Relaxed point defects in Hf4InN (P2/m)

Each is one defect in a periodic cell, named by the atoms that it adds and removes. Nearby atoms may have rearranged, and its site needn't be the most stable one. Unless it was free, the lattice is the bulk crystal's, which may come from another functional.

Cu in place of one Hf atom (CuHf47In12N12), relaxed in r2SCAN:
72
Lattice="10.8362 0 -0.0323 -16.2543 -9.6822 0.0484 -19.7641 -19.3644 -12.8006" pbc="T T T"
Hf -25.178 -25.817 -12.777
Hf -27.876 -24.207 -12.774
Hf -22.458 -24.2 -12.79
Hf -25.174 -22.588 -12.763
Hf -19.76 -22.59 -12.793
Hf -19.753 -19.362 -12.753
Hf -14.345 -19.362 -12.789
Hf -30.592 -25.819 -12.747
N -26.947 -25.826 -11.465
N -21.534 -25.815 -11.492
N -21.529 -22.581 -11.481
N -16.116 -22.592 -11.508
N -16.136 -19.362 -11.5
N -10.72 -19.362 -11.495
Hf -20.521 -24.196 -10.264
Hf -20.511 -20.974 -10.291
Hf -15.116 -20.979 -10.275
Hf -9.675 -17.751 -10.323
Hf -15.116 -17.746 -10.275
Hf -25.939 -24.211 -10.248
Hf -23.185 -22.578 -10.06
Hf -17.77 -22.615 -10.092
Hf -17.799 -19.362 -10.082
Hf -12.416 -19.362 -10.147
Hf -12.348 -16.147 -10.092
Hf -6.933 -16.11 -10.124
Cu -19.766 -19.364 -7.979
In -22.384 -20.928 -7.656
Hf -14.374 -19.363 -7.671
In -11.548 -17.796 -7.688
Hf -8.934 -16.196 -7.699
Hf -14.351 -16.095 -7.686
In -11.579 -14.527 -7.664
In -6.161 -14.516 -7.68
Hf -8.933 -12.948 -7.702
Hf -3.516 -12.847 -7.715
In -17.023 -20.981 -7.644
In -17.023 -17.744 -7.644
In -13.578 -11.25 -5.156
In -2.742 -8.111 -5.188
Hf -16.231 -16.157 -5.068
Hf -21.624 -16.137 -5.056
In -19.002 -14.525 -5.098
In -13.584 -14.518 -5.114
Hf -16.206 -12.906 -5.073
Hf -10.812 -12.885 -5.084
In -8.155 -11.308 -5.129
Hf -5.364 -9.68 -5.137
In -8.155 -8.052 -5.129
Hf -10.772 -9.68 -5.045
Hf -12.839 -12.899 -2.671
Hf -12.843 -9.68 -2.683
Hf -7.422 -9.68 -2.69
Hf -2.003 -6.462 -2.704
Hf -7.415 -6.444 -2.678
Hf -18.252 -12.916 -2.646
Hf -15.498 -11.29 -2.49
Hf -10.087 -11.297 -2.479
Hf -10.087 -8.063 -2.479
Hf -4.661 -8.07 -2.522
Hf -4.666 -4.84 -2.505
Hf 0.752 -4.838 -2.521
N -9.08 -9.68 -1.252
N -9.074 -6.451 -1.253
N -3.656 -6.457 -1.271
N -3.656 -3.227 -1.269
N 1.762 -3.221 -1.287
N -14.503 -9.68 -1.245
Hf -13.53 -8.066 0.037
Hf -8.104 -8.068 0.019
Hf -2.686 -1.61 0.003
Hf 2.725 -1.612 -0.012

Cu in place of one In atom (CuHf48In11N12), relaxed in r2SCAN:
72
Lattice="10.8362 0 -0.0323 -16.2543 -9.6822 0.0484 -19.7641 -19.3644 -12.8006" pbc="T T T"
Hf -25.176 -25.819 -12.776
Hf -19.758 -19.361 -12.792
N -26.942 -25.819 -11.483
N -21.527 -25.816 -11.509
N -21.523 -22.586 -11.503
N -16.104 -22.594 -11.52
N -16.109 -19.363 -11.524
N -10.687 -19.36 -11.531
Hf -25.925 -24.208 -10.253
Hf -20.509 -24.202 -10.281
Hf -20.508 -20.972 -10.269
Hf -15.091 -20.978 -10.297
Hf -15.093 -17.749 -10.302
Hf -9.673 -17.749 -10.296
Hf -23.174 -22.584 -10.077
Hf -17.756 -22.596 -10.094
Hf -17.755 -19.361 -10.091
Hf -12.345 -19.359 -10.109
Hf -12.344 -16.138 -10.109
Hf -6.92 -16.137 -10.124
In -16.997 -20.988 -7.658
Hf -14.367 -19.361 -7.701
In -11.578 -17.749 -7.664
Hf -8.917 -16.156 -7.666
Hf -14.366 -16.137 -7.701
In -11.576 -14.539 -7.665
In -6.161 -14.511 -7.691
Hf -8.938 -12.911 -7.709
Hf -3.521 -12.904 -7.726
In -22.412 -20.957 -7.632
Hf -19.753 -19.341 -7.633
In -17.036 -17.748 -7.62
Hf -16.257 -16.145 -5.082
In -18.989 -14.564 -5.101
In -13.581 -14.526 -5.12
Hf -16.212 -12.894 -5.068
Hf -10.792 -12.922 -5.084
In -13.571 -11.253 -5.117
In -8.163 -11.288 -5.136
Hf -10.841 -9.67 -5.099
Hf -5.324 -9.647 -5.081
In -8.172 -8.067 -5.137
Hf -21.579 -16.169 -5.034
Cu -2.831 -8.064 -5.044
Hf -2.03 -6.49 -2.752
Hf -18.261 -12.906 -2.666
Hf -12.842 -12.909 -2.682
Hf -7.421 -9.679 -2.691
Hf -12.867 -9.643 -2.72
Hf -7.422 -6.454 -2.692
Hf -15.511 -11.294 -2.472
Hf -10.097 -11.293 -2.496
Hf -10.109 -8.066 -2.503
Hf -4.681 -8.067 -2.488
Hf -4.675 -4.838 -2.505
Hf 0.74 -4.841 -2.529
N -14.488 -9.686 -1.253
N -9.073 -9.678 -1.271
N -9.073 -6.455 -1.271
N -3.652 -6.447 -1.286
N -3.651 -3.222 -1.286
N 1.767 -3.229 -1.302
Hf -10.835 -9.681 0.026
Hf -8.126 -8.067 0.023
Hf -2.704 -8.067 -0.012
Hf 0.002 -6.453 -0.005
Hf -8.124 -4.84 0.023
Hf -2.703 -4.84 -0.004
Hf -5.413 -3.228 0.017
Hf 0.005 -3.223 0
Hf 2.716 -1.611 -0.02
Hf 8.13 -1.611 -0.024

Cu in place of one N atom (CuHf48In12N11), relaxed in r2SCAN:
72
Lattice="10.8362 0 -0.0323 -16.2543 -9.6822 0.0484 -19.7641 -19.3644 -12.8006" pbc="T T T"
Hf -27.937 -27.431 -12.753
Hf -25.217 -25.806 -12.775
Hf -19.79 -25.825 -12.794
Hf -22.513 -24.197 -12.759
Hf -19.799 -22.605 -12.791
Hf -14.372 -22.586 -12.81
Hf -11.683 -20.98 -12.802
Hf -9.011 -19.364 -12.819
Hf -27.931 -24.214 -12.743
Hf -22.54 -27.333 -12.633
Hf -17.122 -21.078 -12.65
N -26.972 -25.819 -11.468
N -21.528 -25.786 -11.452
N -21.554 -22.592 -11.484
N -16.11 -22.625 -11.468
N -16.127 -19.364 -11.51
N -10.738 -19.364 -11.528
Hf -20.543 -24.201 -10.253
Hf -20.545 -20.98 -10.269
Hf -15.104 -20.97 -10.308
Hf -15.104 -17.759 -10.308
Hf -9.709 -17.749 -10.301
Hf -25.961 -24.21 -10.237
Hf -23.208 -22.591 -10.053
Hf -17.794 -22.608 -10.058
Hf -17.796 -19.364 -10.072
Hf -12.37 -19.364 -10.087
Hf -12.372 -16.138 -10.085
Hf -6.958 -16.121 -10.09
In -17 -20.99 -7.663
Hf -19.8 -19.364 -7.688
Hf -14.328 -19.364 -7.705
In -17 -17.739 -7.663
In -11.581 -17.741 -7.668
Hf -14.362 -16.136 -7.672
Hf -8.954 -16.125 -7.72
In -6.171 -14.533 -7.665
Hf -8.944 -12.911 -7.689
Hf -3.536 -12.921 -7.736
In -22.417 -20.988 -7.636
In -11.589 -14.514 -7.649
In -13.578 -11.327 -5.186
Hf -10.65 -9.682 -5.225
In -2.742 -8.038 -5.218
Hf -21.622 -16.114 -5.066
In -18.987 -14.544 -5.08
In -13.569 -14.502 -5.096
Hf -16.204 -12.933 -5.083
Hf -10.796 -12.877 -5.059
In -8.095 -11.325 -5.128
Hf -5.352 -9.682 -5.13
In -8.095 -8.04 -5.128
Hf -16.214 -16.169 -5.042
Hf -12.436 -9.682 -3.02
Hf -7.374 -9.682 -2.669
Hf -2.017 -6.547 -2.652
Hf -7.423 -6.405 -2.674
Hf -18.26 -12.959 -2.641
Hf -12.854 -12.818 -2.619
Hf -15.664 -11.476 -2.517
Hf -9.988 -11.292 -2.524
Hf -9.988 -8.072 -2.524
Hf -4.827 -7.889 -2.549
Hf 0.733 -4.866 -2.513
Hf -4.685 -4.816 -2.497
Cu -14.239 -9.682 -1.528
N -9.048 -9.682 -1.253
N -9.079 -6.45 -1.251
N -3.678 -6.434 -1.266
N -3.661 -3.232 -1.267
N 1.74 -3.248 -1.282
Hf -10.966 -9.682 -0.111

Mg in place of one Hf atom (Hf47In12MgN12), relaxed in r2SCAN:
72
Lattice="10.8362 0 -0.0323 -16.2543 -9.6822 0.0484 -19.7641 -19.3644 -12.8006" pbc="T T T"
Hf -30.6 -25.823 -12.759
Hf -25.182 -22.588 -12.775
Hf -19.759 -19.364 -12.766
Hf -14.349 -19.364 -12.801
N -26.958 -25.817 -11.478
N -21.54 -25.82 -11.499
N -21.54 -22.594 -11.494
N -16.122 -22.591 -11.515
N -16.131 -19.364 -11.515
N -10.718 -19.364 -11.509
Hf -9.676 -17.731 -10.356
Hf -25.944 -24.203 -10.258
Hf -20.525 -24.208 -10.275
Hf -20.513 -20.998 -10.324
Hf -15.107 -20.981 -10.289
Hf -15.107 -17.747 -10.289
Hf -23.193 -22.592 -10.076
Hf -17.777 -22.605 -10.098
Hf -17.773 -19.364 -10.088
Hf -12.395 -19.364 -10.144
Hf -12.357 -16.137 -10.108
Hf -6.94 -16.124 -10.13
In -22.426 -20.966 -7.656
In -16.993 -20.995 -7.65
Mg -19.746 -19.364 -7.687
Hf -14.367 -19.364 -7.681
In -11.59 -17.763 -7.688
In -16.993 -17.734 -7.65
Hf -14.357 -16.105 -7.695
Hf -8.935 -16.147 -7.706
In -11.586 -14.527 -7.671
In -6.168 -14.52 -7.687
Hf -8.939 -12.942 -7.711
Hf -3.517 -12.9 -7.723
Hf -21.634 -16.136 -5.056
Hf -16.228 -16.149 -5.068
In -19.004 -14.52 -5.098
In -13.586 -14.526 -5.114
Hf -16.216 -12.911 -5.072
Hf -10.81 -12.897 -5.085
In -13.58 -11.288 -5.117
In -8.161 -11.307 -5.133
Hf -10.78 -9.682 -5.055
Hf -5.378 -9.682 -5.107
In -8.161 -8.057 -5.133
In -2.744 -8.077 -5.149
Hf -18.257 -12.914 -2.652
Hf -12.839 -12.908 -2.666
Hf -12.846 -9.682 -2.678
Hf -7.429 -9.682 -2.693
Hf -7.421 -6.45 -2.684
Hf -2.002 -6.457 -2.699
Hf -15.504 -11.294 -2.489
Hf -10.091 -11.298 -2.489
Hf -10.091 -8.066 -2.489
Hf -4.668 -8.07 -2.521
Hf -4.669 -4.841 -2.513
Hf 0.749 -4.842 -2.529
N -9.084 -9.682 -1.26
N -9.08 -6.455 -1.26
N -3.662 -6.458 -1.276
N -3.662 -3.228 -1.276
N 1.756 -3.224 -1.293
N -14.507 -9.682 -1.247
Hf -13.536 -8.067 0.034
Hf -8.112 -8.069 0.012
Hf -5.422 -6.448 0.012
Hf -8.121 -4.842 0.02
Hf -2.703 -4.84 0.004
Hf -0.004 -3.234 -0.004
Hf -2.694 -1.613 -0.004
Hf 2.718 -1.615 -0.015

Mg in place of one In atom (Hf48In11MgN12), relaxed in r2SCAN:
72
Lattice="10.8362 0 -0.0323 -16.2543 -9.6822 0.0484 -19.7641 -19.3644 -12.8006" pbc="T T T"
Hf -22.476 -27.431 -12.79
Hf -25.183 -25.816 -12.782
Hf -22.477 -24.204 -12.789
Hf -17.059 -24.203 -12.806
Hf -17.059 -20.976 -12.805
Hf -11.641 -20.977 -12.822
Hf -19.765 -19.363 -12.798
N -26.946 -25.816 -11.489
N -21.525 -25.818 -11.501
N -21.528 -22.589 -11.502
N -16.109 -22.59 -11.519
N -16.107 -19.361 -11.517
N -10.692 -19.363 -11.538
Hf -25.931 -24.203 -10.262
Hf -20.51 -24.203 -10.279
Hf -20.513 -20.977 -10.278
Hf -15.092 -20.976 -10.295
Hf -15.095 -17.749 -10.286
Hf -9.677 -17.749 -10.313
Hf -23.18 -22.591 -10.078
Hf -17.762 -22.589 -10.094
Hf -17.758 -19.361 -10.093
Hf -12.343 -19.362 -10.111
Hf -12.343 -16.136 -10.111
Hf -6.922 -16.137 -10.126
In -17.006 -20.979 -7.652
Hf -19.784 -19.363 -7.69
Hf -14.36 -19.366 -7.696
In -11.587 -17.749 -7.672
Hf -14.361 -16.132 -7.696
Hf -8.948 -16.134 -7.723
In -11.59 -14.519 -7.67
In -6.17 -14.518 -7.684
Hf -8.95 -12.91 -7.714
Hf -3.531 -12.905 -7.73
In -22.426 -20.979 -7.638
In -17.034 -17.749 -7.615
Hf -21.645 -16.139 -5.053
Hf -16.204 -16.115 -5.068
In -18.99 -14.576 -5.096
In -13.574 -14.505 -5.118
Hf -16.211 -12.895 -5.062
Hf -10.793 -12.92 -5.078
In -8.156 -11.311 -5.134
In -13.572 -11.239 -5.112
Hf -10.786 -9.7 -5.084
Hf -5.391 -9.676 -5.101
In -8.162 -8.066 -5.131
Mg -2.72 -8.067 -5.149
Hf -18.257 -12.907 -2.656
Hf -12.839 -12.908 -2.672
Hf -12.827 -9.681 -2.662
Hf -7.422 -9.685 -2.689
Hf -1.99 -6.452 -2.694
Hf -7.422 -6.448 -2.689
Hf -15.499 -11.289 -2.477
Hf -10.085 -11.295 -2.489
Hf -10.101 -8.067 -2.505
Hf -4.67 -8.067 -2.499
Hf -4.662 -4.844 -2.509
Hf 0.751 -4.838 -2.521
N -9.069 -9.677 -1.265
N -9.069 -6.456 -1.265
N -3.656 -6.452 -1.278
N -3.654 -3.228 -1.28
N 1.764 -3.223 -1.296
N -14.492 -9.681 -1.246
Hf -10.839 -9.678 0.027
Hf -8.13 -8.067 0.023
Hf -0.002 -6.455 -0.005
Hf -0.002 -3.225 -0.001
Hf 5.416 -3.226 -0.017

Mg in place of one N atom (Hf48In12MgN11), relaxed in r2SCAN:
72
Lattice="10.8362 0 -0.0323 -16.2543 -9.6822 0.0484 -19.7641 -19.3644 -12.8006" pbc="T T T"
Hf -30.626 -25.829 -12.755
Hf -22.515 -24.207 -12.754
Hf -17.097 -24.204 -12.77
Hf -14.372 -22.582 -12.803
Hf -27.941 -27.426 -12.729
Hf -17.101 -21.064 -12.662
Hf -22.523 -20.985 -12.745
Hf -9.025 -19.364 -12.737
Hf -22.519 -27.347 -12.645
N -26.974 -25.81 -11.461
N -21.534 -25.792 -11.453
N -21.556 -22.601 -11.477
N -16.116 -22.619 -11.469
N -16.109 -19.364 -11.507
N -10.764 -19.364 -11.494
Hf -20.541 -24.201 -10.257
Hf -20.562 -20.987 -10.252
Hf -15.106 -20.971 -10.309
Hf -15.106 -17.758 -10.309
Hf -9.726 -17.742 -10.285
Hf -25.959 -24.21 -10.241
Hf -17.802 -22.596 -10.067
Hf -17.807 -19.364 -10.098
Hf -12.383 -19.364 -10.065
Hf -12.377 -16.126 -10.075
Hf -6.966 -16.133 -10.099
Hf -23.213 -22.603 -10.043
In -16.99 -20.983 -7.673
Hf -19.791 -19.364 -7.671
Hf -14.303 -19.364 -7.686
In -16.99 -17.746 -7.673
In -11.573 -17.744 -7.665
Hf -14.341 -16.134 -7.654
Hf -8.95 -16.13 -7.722
In -6.162 -14.56 -7.678
In -11.58 -14.486 -7.662
Hf -8.923 -12.913 -7.67
Hf -3.532 -12.916 -7.738
In -22.409 -20.985 -7.633
In -13.58 -11.312 -5.156
Hf -10.645 -9.682 -5.236
In -2.744 -8.052 -5.188
Hf -21.642 -16.062 -5.109
In -18.988 -14.572 -5.085
In -13.57 -14.475 -5.101
Hf -16.223 -12.985 -5.126
In -8.062 -11.307 -5.098
Hf -5.328 -9.682 -5.124
In -8.062 -8.058 -5.098
Hf -16.199 -16.203 -5.03
Hf -10.781 -12.844 -5.046
Hf -12.292 -9.682 -2.98
Hf -7.448 -6.361 -2.682
Hf -18.284 -13.003 -2.65
Hf -12.865 -12.797 -2.61
Hf -15.762 -11.62 -2.603
Hf -7.297 -9.682 -2.601
Hf -4.926 -7.744 -2.636
Hf -2.029 -6.568 -2.642
Hf -9.942 -11.283 -2.52
Hf -9.942 -8.082 -2.52
Hf 0.722 -4.895 -2.512
Hf -4.696 -4.787 -2.495
Mg -14.416 -9.682 -1.768
N -3.683 -6.42 -1.272
N 1.735 -3.262 -1.288
N -9.015 -9.682 -1.241
N -9.08 -6.447 -1.234
N -3.662 -3.235 -1.25
Hf -10.945 -9.682 -0.103
Hf -5.458 -6.475 0.013
Hf -0.04 -3.207 -0.003

W in place of one Hf atom (Hf47In12N12W), relaxed in r2SCAN:
72
Lattice="10.8362 0 -0.0323 -16.2543 -9.6822 0.0484 -19.7641 -19.3644 -12.8006" pbc="T T T"
Hf -17.098 -20.97 -12.765
Hf -33.352 -27.441 -12.717
N -10.67 -19.364 -11.563
N -26.94 -25.835 -11.495
N -21.522 -25.816 -11.505
N -21.521 -22.576 -11.511
N -16.104 -22.595 -11.521
N -16.112 -19.364 -11.526
Hf -9.62 -17.775 -10.352
Hf -25.905 -24.219 -10.273
Hf -20.487 -24.192 -10.289
Hf -20.456 -20.954 -10.32
Hf -15.09 -20.977 -10.288
Hf -15.09 -17.752 -10.288
Hf -12.308 -19.364 -10.155
Hf -23.165 -22.58 -10.094
Hf -17.742 -22.615 -10.078
Hf -17.772 -19.364 -10.1
Hf -12.329 -16.149 -10.126
Hf -6.905 -16.114 -10.11
In -22.417 -20.969 -7.652
In -17.001 -20.973 -7.651
Hf -19.773 -19.364 -7.69
Hf -14.358 -19.364 -7.709
In -17.001 -17.755 -7.651
In -11.581 -17.76 -7.684
Hf -14.364 -16.131 -7.706
Hf -8.941 -16.146 -7.716
In -11.579 -14.538 -7.667
In -6.161 -14.509 -7.683
Hf -8.946 -12.916 -7.722
Hf -3.523 -12.9 -7.732
Hf -21.659 -16.146 -5.052
Hf -16.236 -16.131 -5.063
In -19.021 -14.538 -5.102
In -13.603 -14.509 -5.118
Hf -16.241 -12.9 -5.069
Hf -10.818 -12.916 -5.079
In -13.601 -11.287 -5.101
In -8.182 -11.291 -5.134
Hf -10.824 -9.682 -5.076
Hf -5.409 -9.682 -5.095
In -8.182 -8.073 -5.134
In -2.765 -8.078 -5.133
Hf -18.277 -12.932 -2.675
Hf -12.853 -12.898 -2.658
Hf -7.41 -9.682 -2.684
Hf -2.017 -6.467 -2.69
Hf -7.441 -6.432 -2.707
Hf -12.874 -9.682 -2.63
Hf -10.093 -11.295 -2.497
Hf -10.093 -8.069 -2.497
Hf -4.726 -8.093 -2.465
Hf -4.695 -4.854 -2.495
Hf 0.723 -4.828 -2.512
Hf -15.562 -11.272 -2.432
N -9.07 -9.682 -1.259
N -9.078 -6.452 -1.264
N -3.661 -6.47 -1.273
N -3.66 -3.23 -1.28
N 1.757 -3.212 -1.289
N -14.512 -9.682 -1.221
Hf 8.17 -1.606 -0.068
Hf -8.084 -8.077 -0.019
Hf -10.836 -6.467 0.032
Hf -5.418 -6.492 0.016
Hf -8.127 -4.841 0.024
Hf -2.709 -4.841 0.008
Hf 0 -3.191 0
Hf 5.418 -3.215 -0.016
W 0 0 0
Hf 5.418 0 -0.016

W in place of one In atom (Hf48In11N12W), relaxed in r2SCAN:
72
Lattice="10.8362 0 -0.0323 -16.2543 -9.6822 0.0484 -19.7641 -19.3644 -12.8006" pbc="T T T"
Hf -25.175 -25.822 -12.773
Hf -19.757 -19.362 -12.79
N -26.944 -25.825 -11.48
N -21.524 -25.816 -11.512
N -21.526 -22.584 -11.505
N -16.108 -22.599 -11.521
N -16.106 -19.368 -11.529
N -10.689 -19.359 -11.529
Hf -25.93 -24.21 -10.261
Hf -20.518 -24.205 -10.286
Hf -20.512 -20.973 -10.277
Hf -15.1 -20.978 -10.302
Hf -15.112 -17.751 -10.29
Hf -9.69 -17.751 -10.292
Hf -23.181 -22.583 -10.081
Hf -17.763 -22.6 -10.097
Hf -17.765 -19.364 -10.095
Hf -12.361 -19.364 -10.12
Hf -12.361 -16.138 -10.12
Hf -6.929 -16.138 -10.128
In -17.004 -20.997 -7.665
Hf -14.389 -19.364 -7.715
In -11.606 -17.751 -7.688
Hf -14.389 -16.137 -7.715
In -11.574 -14.545 -7.675
In -6.168 -14.504 -7.697
Hf -8.937 -12.905 -7.705
Hf -3.519 -12.914 -7.721
In -22.41 -20.956 -7.642
Hf -19.739 -19.324 -7.585
In -17.07 -17.751 -7.591
Hf -8.903 -16.177 -7.618
Hf -16.308 -16.15 -5.092
In -19.008 -14.558 -5.097
In -13.599 -14.556 -5.125
Hf -16.222 -12.893 -5.066
Hf -10.804 -12.927 -5.082
In -13.59 -11.261 -5.113
In -8.181 -11.264 -5.141
Hf -10.89 -9.67 -5.108
Hf -5.331 -9.628 -5.094
In -8.208 -8.068 -5.14
Hf -21.586 -16.191 -5.046
W -2.773 -8.068 -5.029
Hf -18.263 -12.891 -2.67
Hf -12.845 -12.928 -2.686
Hf -12.83 -9.691 -2.704
Hf -7.412 -9.674 -2.693
Hf -7.412 -6.463 -2.693
Hf -1.993 -6.446 -2.736
Hf -15.504 -11.313 -2.47
Hf -10.094 -11.291 -2.494
Hf -10.122 -8.068 -2.513
Hf -4.612 -8.068 -2.519
Hf -4.668 -4.824 -2.502
Hf 0.743 -4.846 -2.526
N -14.491 -9.68 -1.269
N -9.062 -9.673 -1.278
N -9.062 -6.464 -1.278
N -3.654 -6.457 -1.301
N -3.651 -3.218 -1.285
N 1.768 -3.237 -1.301
Hf -10.835 -9.679 0.015
Hf -8.13 -8.068 0.025
Hf -2.704 -8.068 -0.003
Hf 0.001 -6.458 -0.017
Hf -8.127 -4.846 0.024
Hf -2.707 -4.841 -0.003
Hf -5.417 -3.226 0.017
Hf 0.002 -3.229 0.001
Hf 2.711 -1.614 -0.019
Hf 8.127 -1.609 -0.024

W in place of one N atom (Hf48In12N11W), relaxed in r2SCAN:
72
Lattice="10.8362 0 -0.0323 -16.2543 -9.6822 0.0484 -19.7641 -19.3644 -12.8006" pbc="T T T"
Hf -22.473 -24.218 -12.755
Hf -14.373 -22.535 -12.793
Hf -14.289 -19.363 -12.781
Hf -30.627 -25.872 -12.745
Hf -27.891 -24.189 -12.739
Hf -25.166 -25.723 -12.631
Hf -19.748 -22.684 -12.648
N -16.107 -19.362 -11.56
N -21.554 -25.842 -11.468
N -21.562 -22.604 -11.456
N -16.136 -22.565 -11.484
N -10.657 -19.362 -11.538
N -26.981 -25.803 -11.44
Hf -15.128 -20.963 -10.284
Hf -15.127 -17.761 -10.285
Hf -9.71 -17.747 -10.273
Hf -25.972 -24.174 -10.207
Hf -20.555 -24.233 -10.223
Hf -20.546 -20.978 -10.241
Hf -23.22 -22.588 -10.059
Hf -17.797 -22.57 -10.069
Hf -17.784 -19.362 -10.123
Hf -12.348 -19.362 -10.125
Hf -6.961 -16.155 -10.101
Hf -12.384 -16.137 -10.091
In -16.991 -20.96 -7.655
Hf -19.809 -19.362 -7.703
Hf -14.329 -19.362 -7.695
In -16.991 -17.765 -7.655
In -11.59 -17.74 -7.672
Hf -8.973 -16.151 -7.689
Hf -14.374 -16.126 -7.656
In -6.188 -14.544 -7.662
Hf -8.956 -12.917 -7.672
Hf -3.555 -12.891 -7.705
In -22.426 -20.985 -7.64
In -11.606 -14.498 -7.646
In -13.522 -11.222 -5.163
Hf -10.598 -9.68 -5.175
In -2.686 -8.138 -5.195
Hf -21.631 -16.086 -5.054
In -18.997 -14.574 -5.093
In -13.579 -14.469 -5.109
Hf -16.213 -12.957 -5.07
In -8.071 -11.346 -5.125
Hf -5.37 -9.68 -5.148
In -8.071 -8.015 -5.125
Hf -16.213 -16.179 -5.013
Hf -10.795 -12.864 -5.029
Hf -18.283 -13.051 -2.653
Hf -12.142 -9.68 -2.716
Hf -7.378 -9.681 -2.703
W -3.615 -9.68 -2.747
Hf -2.105 -6.582 -2.673
Hf -7.447 -6.309 -2.686
Hf -12.941 -12.778 -2.641
Hf -9.911 -11.307 -2.493
Hf -9.911 -8.054 -2.493
Hf 0.715 -4.909 -2.5
Hf -4.703 -4.769 -2.483
Hf -15.947 -11.619 -2.273
Hf -5.11 -7.742 -2.305
N 1.694 -3.288 -1.252
N -8.971 -9.68 -1.239
N -9.067 -6.444 -1.201
N -3.725 -6.391 -1.236
N -3.649 -3.234 -1.218
Hf -16.224 -9.68 0.03
Hf -8.035 -8.053 0.008
Hf -2.745 -8.067 0.006
Hf -2.617 -1.626 -0.008
Hf 2.673 -1.611 -0.011

Fe in place of one Hf atom (FeHf47In12N12, net moment 2.7 μB), relaxed in r2SCAN:
72
Lattice="10.8362 0 -0.0323 -16.2543 -9.6822 0.0484 -19.7641 -19.3644 -12.8006" pbc="T T T"
Hf -30.594 -25.819 -12.751
Hf -25.179 -25.817 -12.777
Hf -27.879 -24.204 -12.775
Hf -25.176 -22.588 -12.767
Hf -19.761 -22.59 -12.793
Hf -19.758 -19.362 -12.77
Hf -14.346 -19.362 -12.793
N -26.945 -25.826 -11.47
N -21.534 -25.816 -11.493
N -21.527 -22.581 -11.486
N -16.116 -22.591 -11.51
N -16.134 -19.362 -11.497
N -10.713 -19.363 -11.511
Hf -25.937 -24.211 -10.252
Hf -20.519 -24.196 -10.268
Hf -20.516 -20.966 -10.277
Hf -15.116 -20.978 -10.277
Hf -9.68 -17.759 -10.309
Hf -15.116 -17.747 -10.277
Hf -23.185 -22.58 -10.07
Hf -17.77 -22.607 -10.091
Hf -17.804 -19.362 -10.074
Hf -12.398 -19.363 -10.138
Hf -12.349 -16.145 -10.103
Hf -6.933 -16.118 -10.123
Fe -19.778 -19.363 -7.825
In -22.393 -20.938 -7.657
Hf -14.371 -19.363 -7.675
In -11.556 -17.787 -7.69
Hf -8.94 -16.213 -7.705
Hf -14.361 -16.107 -7.69
In -11.583 -14.526 -7.665
In -6.165 -14.516 -7.681
Hf -8.943 -12.936 -7.707
Hf -3.522 -12.83 -7.721
In -17.023 -20.973 -7.644
In -17.023 -17.752 -7.644
In -13.575 -11.245 -5.159
Hf -5.362 -9.68 -5.155
In -2.739 -8.116 -5.191
Hf -16.218 -16.155 -5.066
Hf -21.624 -16.131 -5.056
In -18.997 -14.531 -5.105
In -13.579 -14.512 -5.121
Hf -16.206 -12.911 -5.072
Hf -10.8 -12.887 -5.083
In -8.147 -11.306 -5.131
In -8.147 -8.055 -5.131
Hf -10.766 -9.68 -5.05
Hf -18.252 -12.92 -2.651
Hf -12.841 -12.894 -2.677
Hf -12.836 -9.68 -2.677
Hf -7.416 -9.68 -2.691
Hf -2.005 -6.466 -2.709
Hf -7.416 -6.441 -2.683
Hf -15.497 -11.289 -2.491
Hf -10.084 -11.296 -2.481
Hf -10.084 -8.064 -2.481
Hf -4.661 -8.071 -2.524
Hf -4.667 -4.841 -2.506
Hf 0.751 -4.838 -2.522
N -9.076 -9.68 -1.254
N -3.656 -6.458 -1.275
N -9.074 -6.45 -1.256
N -3.656 -3.229 -1.272
N 1.762 -3.22 -1.291
N -14.5 -9.68 -1.247
Hf -13.536 -8.067 0.041
Hf -8.109 -8.066 0.018
Hf -2.697 -4.838 0.009
Hf -2.691 -1.612 0.002
Hf 2.719 -1.611 -0.008

Fe in place of one In atom (FeHf48In11N12, net moment 3.1 μB), relaxed in r2SCAN:
72
Lattice="10.8362 0 -0.0323 -16.2543 -9.6822 0.0484 -19.7641 -19.3644 -12.8006" pbc="T T T"
N -26.943 -25.822 -11.485
N -21.527 -25.818 -11.509
N -21.525 -22.588 -11.505
N -16.107 -22.596 -11.521
N -16.109 -19.365 -11.525
N -10.688 -19.361 -11.534
Hf -25.93 -24.21 -10.259
Hf -20.513 -24.204 -10.283
Hf -20.512 -20.973 -10.275
Hf -15.095 -20.979 -10.299
Hf -15.099 -17.751 -10.295
Hf -9.68 -17.751 -10.3
Hf -23.178 -22.587 -10.08
Hf -17.76 -22.596 -10.096
Hf -17.76 -19.362 -10.093
Hf -12.35 -19.363 -10.114
Hf -12.35 -16.139 -10.114
Hf -6.924 -16.139 -10.125
In -17.003 -20.988 -7.66
Hf -14.373 -19.364 -7.702
In -11.591 -17.751 -7.675
Hf -8.92 -16.163 -7.66
Hf -14.373 -16.137 -7.702
In -11.58 -14.537 -7.672
In -6.167 -14.514 -7.692
Hf -8.942 -12.912 -7.71
Hf -3.524 -12.907 -7.726
In -22.417 -20.965 -7.639
Hf -19.756 -19.338 -7.627
In -17.052 -17.751 -7.606
Hf -16.267 -16.149 -5.079
In -19.001 -14.572 -5.098
In -13.588 -14.532 -5.121
Hf -16.217 -12.902 -5.069
Hf -10.799 -12.917 -5.085
In -8.17 -11.288 -5.137
In -13.583 -11.247 -5.114
Hf -10.849 -9.671 -5.095
Hf -5.346 -9.649 -5.097
In -8.182 -8.068 -5.136
Hf -21.6 -16.171 -5.048
Fe -2.87 -8.068 -5.007
Hf -18.26 -12.902 -2.667
Hf -12.842 -12.917 -2.683
Hf -12.846 -9.66 -2.71
Hf -7.419 -9.68 -2.69
Hf -7.419 -6.457 -2.69
Hf -2.01 -6.477 -2.742
Hf -15.502 -11.298 -2.481
Hf -10.093 -11.294 -2.497
Hf -10.108 -8.068 -2.506
Hf -4.649 -8.068 -2.512
Hf -4.665 -4.839 -2.513
Hf 0.744 -4.843 -2.53
N -14.489 -9.682 -1.259
N -9.071 -9.678 -1.272
N -9.071 -6.459 -1.272
N -3.653 -6.455 -1.291
N -3.653 -3.225 -1.288
N 1.765 -3.23 -1.304
Hf -10.837 -9.682 0.024
Hf -8.131 -8.068 0.025
Hf -2.709 -8.068 -0.005
Hf -5.416 -6.456 0.017
Hf -0.001 -6.455 -0.008
Hf -2.707 -4.842 -0.003
Hf 2.706 -4.842 -0.008
Hf -0.001 -3.226 -0.004
Hf 5.418 -3.229 -0.02
Hf 2.711 -1.612 -0.019
Hf 8.124 -1.613 -0.025
Hf 0.003 0.001 0.001
